Relaxed structures: P63/mmc Zr(10-10) on Fm-3m LuS(100)

6 cells of Zr(10-10) on 7 of LuS(100), with [2-42-3] along [01-3]; the film is strained by +2.6% and −2.5% in the plane and +0.2% along its normal. The learned potential PET-MAD placed the film on the substrate, for up to three pairs of terminations. DFT then relaxed up to 6 Å on each side of the interface, with the rest of the substrate held and the rest of the film rigid, and the same atoms of each slab alone.

The interface (Lu35S35Zr60), relaxed in r2SCAN+rVV10:
130
Lattice="3.7756 7.5511 0 -11.3267 3.7756 0 0 0 38.4" pbc="T T F"
S -5.661 1.886 6.508
S -1.885 1.886 6.508
S -9.436 5.662 6.508
S -5.661 5.662 6.508
S -1.885 5.662 6.508
S 1.89 5.662 6.508
S -5.661 9.438 6.508
Lu -7.549 3.772 6.829
Lu -3.773 3.772 6.829
Lu 0.002 3.772 6.829
Lu -7.549 7.548 6.829
Lu -3.773 7.548 6.829
Lu 0.002 7.548 6.829
Lu -7.549 11.324 6.829
Lu -5.663 1.887 9.332
Lu -1.887 1.888 9.332
Lu -9.438 5.663 9.332
Lu -5.663 5.663 9.332
Lu -1.887 5.663 9.332
Lu 1.888 5.663 9.332
Lu -5.663 9.439 9.332
S 0 0.001 9.392
S -7.551 3.776 9.392
S -3.776 3.776 9.392
S 0 3.776 9.392
S -7.551 7.552 9.392
S -3.776 7.552 9.392
S 0 7.552 9.392
Lu 0 0 12.028
S -5.663 1.888 12.028
S -1.888 1.888 12.028
Lu -7.551 3.776 12.028
Lu -3.776 3.776 12.028
Lu 0 3.776 12.028
S -9.439 5.663 12.028
S -5.663 5.663 12.028
S -1.888 5.663 12.028
S 1.888 5.663 12.028
Lu -7.551 7.551 12.028
Lu -3.776 7.551 12.028
Lu 0 7.551 12.028
S -5.663 9.439 12.028
Lu -5.645 1.912 14.7
Lu -1.887 1.907 14.717
S -3.778 3.784 14.665
S -0.005 3.768 14.664
Lu -1.896 5.645 14.716
Lu 1.862 5.639 14.699
Lu -9.461 5.656 14.681
Lu -5.648 5.671 14.681
Lu -5.667 9.439 14.703
S -7.548 3.78 14.775
S -7.561 7.548 14.775
S 3.754 7.531 14.759
S -3.761 7.572 14.759
S -0.004 7.551 14.769
S -9.478 5.585 17.242
S -5.637 5.743 17.243
S -1.93 1.861 17.335
S -5.59 1.973 17.327
Lu -0.081 3.695 17.301
Lu -3.71 3.856 17.302
S 1.801 5.578 17.326
S -1.859 5.691 17.331
S -5.67 9.439 17.295
Lu 3.659 7.486 17.628
Lu -3.672 7.617 17.628
Lu -0.007 7.551 17.597
Lu -7.508 3.809 17.71
Lu -7.608 7.519 17.709
Zr -9.823 5.484 19.797
Zr -5.296 5.842 19.798
Zr -5.041 2.594 19.892
Zr 1.24 4.955 19.886
Zr -5.672 9.438 19.905
Zr -1.714 2.267 20.005
Zr -2.081 5.289 19.993
Zr -0.002 7.55 20.652
Zr 3.127 7.15 20.936
Zr -3.149 7.948 20.941
Zr -7.37 3.995 21.022
Zr -7.761 7.337 21.019
Zr 0.827 2.753 22.633
Zr -4.645 4.772 22.635
Zr -4.046 1.75 22.741
Zr 0.189 5.761 22.718
Zr -9.772 3.452 22.854
Zr -5.38 7.845 22.852
Zr -1.915 3.752 23.596
Zr -1.332 0.587 23.681
Zr -6.928 2.498 23.652
Zr -7.579 5.654 23.691
Zr -2.499 6.944 23.686
Zr -8.236 8.814 23.654
Zr -4.431 3.128 25.502
Zr 0.603 4.387 25.502
Zr -10.095 5.016 25.502
Zr -5.061 6.275 25.502
Zr -0.027 7.533 25.502
Zr -5.69 9.421 25.502
Zr -1.602 2.192 26.463
Zr -7.265 4.08 26.463
Zr -2.232 5.338 26.463
Zr 2.803 6.597 26.463
Zr -7.895 7.226 26.463
Zr -2.861 8.485 26.463
Zr -4.121 1.551 28.298
Zr 0.913 2.81 28.298
Zr -9.785 3.439 28.298
Zr -4.75 4.698 28.298
Zr 0.284 5.956 28.298
Zr -5.38 7.844 28.298
Zr -1.292 0.613 29.238
Zr -6.955 2.501 29.238
Zr -1.921 3.759 29.238
Zr -7.584 5.647 29.238
Zr -2.55 6.905 29.238
Zr -8.214 8.793 29.238
Zr -4.431 3.117 31.01
Zr 0.603 4.376 31.01
Zr -10.094 5.005 31.01
Zr -5.06 6.263 31.01
Zr -0.026 7.522 31.01
Zr -5.689 9.41 31.01
Zr -1.609 2.182 31.919
Zr -7.272 4.069 31.919
Zr -2.239 5.328 31.919
Zr 2.796 6.587 31.919
Zr -7.902 7.216 31.919
Zr -2.868 8.474 31.919

The strained slab of P63/mmc Zr(10-10) alone (Zr60), relaxed in r2SCAN+rVV10:
60
Lattice="3.7756 7.5511 0 -11.3267 3.7756 0 0 0 25.6" pbc="T T F"
Zr -4.39 3.218 6.898
Zr 0.645 4.475 6.896
Zr -10.192 4.943 6.896
Zr -5.157 6.204 6.895
Zr -0.123 7.462 6.896
Zr -5.648 9.51 6.896
Zr -1.63 2.194 7.777
Zr -7.294 4.084 7.76
Zr -2.259 5.343 7.761
Zr 2.776 6.6 7.76
Zr -7.923 7.227 7.777
Zr -2.888 8.486 7.778
Zr -4.143 1.564 9.516
Zr 0.89 2.822 9.515
Zr -5.403 7.856 9.515
Zr -9.807 3.449 9.566
Zr -4.773 4.708 9.566
Zr 0.261 5.966 9.567
Zr -1.305 0.624 10.526
Zr -6.985 2.503 10.525
Zr -1.95 3.762 10.524
Zr -7.597 5.658 10.527
Zr -2.564 6.917 10.528
Zr -8.243 8.796 10.525
Zr -4.461 3.135 12.352
Zr 0.573 4.393 12.352
Zr -10.124 5.022 12.352
Zr -5.09 6.281 12.352
Zr -0.056 7.539 12.352
Zr -5.72 9.427 12.352
Zr -1.632 2.198 13.313
Zr -7.295 4.086 13.313
Zr -2.261 5.344 13.313
Zr 2.773 6.603 13.313
Zr -7.925 7.232 13.313
Zr -2.89 8.491 13.313
Zr -4.151 1.558 15.148
Zr 0.883 2.816 15.148
Zr -9.814 3.445 15.148
Zr -4.78 4.704 15.148
Zr 0.254 5.962 15.148
Zr -5.41 7.85 15.148
Zr -1.322 0.619 16.087
Zr -6.985 2.507 16.087
Zr -1.951 3.765 16.087
Zr -7.614 5.653 16.087
Zr -2.58 6.912 16.087
Zr -8.243 8.799 16.087
Zr -4.461 3.123 17.86
Zr 0.573 4.382 17.86
Zr -10.124 5.011 17.86
Zr -5.09 6.27 17.86
Zr -0.056 7.528 17.86
Zr -5.719 9.416 17.86
Zr -1.639 2.188 18.769
Zr -7.302 4.076 18.769
Zr -2.268 5.334 18.769
Zr 2.766 6.593 18.769
Zr -7.932 7.222 18.769
Zr -2.897 8.48 18.769
